Relaxed structures: SrGeO3/PbTiO3 on CaTiO3(001)

Each layer is strained to the substrate's lattice, and an alloy is one ordered cell. In a superlattice, the layers' middles were held while the interfaces relaxed.

A superlattice of the two layers (Ge13O72Pb11Sr13Ti11), relaxed in r2SCAN:
120
Lattice="5.401 0 0 0 5.401 0 0 -0.0033 46.9341" pbc="T T T"
O 1.354 1.396 0.024
O 4.009 1.358 0.034
O 1.395 4.049 0.022
O 4.045 4.011 0.031
Ti 0 5.399 0.042
Ge 2.701 2.7 0.059
O 0.002 0.007 2.047
Pb 0.001 2.683 2.019
O 2.698 2.712 2.006
Pb 2.702 5.384 2.019
O 4.228 1.539 4.049
O 1.521 1.19 4.055
Ti 2.704 2.685 4.053
O 1.18 3.887 4.056
O 3.87 4.238 4.051
Ti 5.4 5.384 4.052
O 5.395 0.007 6.083
Pb 0.001 2.687 6.078
O 2.705 2.705 6.072
Pb 2.701 5.389 6.078
O 3.878 1.176 8.11
O 1.177 1.522 8.105
Ti 2.7 2.699 8.107
O 4.224 3.876 8.11
O 1.523 4.223 8.105
Ti 0 5.4 8.107
Pb 0.001 2.699 10.134
O 2.696 2.699 10.134
O 0.004 5.399 10.134
Pb 2.7 5.399 10.134
O 1.523 1.175 12.163
O 4.224 1.522 12.158
Ti 2.7 2.699 12.161
O 1.177 3.876 12.163
O 3.878 4.222 12.158
Ti 0 5.399 12.161
O 2.705 2.698 14.187
Pb 5.4 2.698 14.187
Pb 2.701 5.399 14.187
O 5.397 5.399 14.187
O 3.878 1.175 16.218
O 1.176 1.523 16.216
Ti 2.701 2.698 16.216
O 4.225 3.874 16.221
O 1.523 4.221 16.213
Ti 0 5.399 16.216
Pb 0.001 2.698 18.247
O 2.696 2.699 18.245
O 0.004 5.399 18.245
Pb 2.701 5.398 18.257
O 1.511 1.187 20.282
O 4.194 1.492 20.263
Ti 2.702 2.697 20.264
O 1.206 3.905 20.271
O 3.889 4.21 20.275
Ti 0 5.398 20.263
Pb 0.002 2.698 22.297
O 2.708 2.698 22.286
Sr 2.701 5.398 22.283
O 5.393 5.398 22.286
O 4.008 1.305 24.201
O 1.322 1.375 24.184
Ge 2.701 2.698 24.18
O 4.078 4.02 24.203
O 1.393 4.091 24.182
Ge 0 5.398 24.18
Sr 0.001 2.697 26.084
O 2.683 2.697 26.081
O 0.018 5.398 26.081
Sr 2.7 5.398 26.091
O 1.36 1.338 27.994
O 4.061 1.357 27.963
Ge 2.701 2.697 27.978
O 1.34 4.038 27.994
O 4.041 4.057 27.963
Ge 5.4 5.398 27.978
Sr 0 2.697 29.876
O 2.726 2.697 29.875
Sr 2.701 5.397 29.876
O 5.375 5.398 29.875
O 1.352 1.346 31.751
O 4.052 1.348 31.792
Ge 2.7 2.697 31.771
O 1.349 4.046 31.751
O 4.049 4.049 31.792
Ge 0 5.398 31.771
Sr 0.001 2.697 33.667
O 2.671 2.697 33.667
O 0.029 5.398 33.667
Sr 2.7 5.398 33.667
O 4.052 1.348 35.541
O 4.049 4.049 35.541
O 1.352 1.346 35.582
Ge 2.7 2.697 35.562
O 1.349 4.046 35.582
Ge 0 5.398 35.562
O 2.73 2.697 37.457
Sr 5.4 2.697 37.457
Sr 2.701 5.398 37.457
O 5.372 5.398 37.457
O 1.348 1.349 39.336
O 1.352 4.05 39.336
Ge 5.4 -0.003 39.351
O 4.049 1.345 39.37
Ge 2.701 2.697 39.355
O 4.053 4.046 39.37
O 0.02 -0.003 41.246
Sr 2.7 -0.003 41.247
Sr 0 2.697 41.247
O 2.681 2.698 41.248
O 4.056 1.353 43.136
O 4.045 4.053 43.136
Ge 0.001 5.397 43.135
O 1.356 1.343 43.157
Ge 2.7 2.697 43.151
O 1.346 4.042 43.157
O 5.392 -0.001 45.016
Sr 0 2.695 45.031
O 2.712 2.698 45.042
Sr 2.701 5.397 45.031
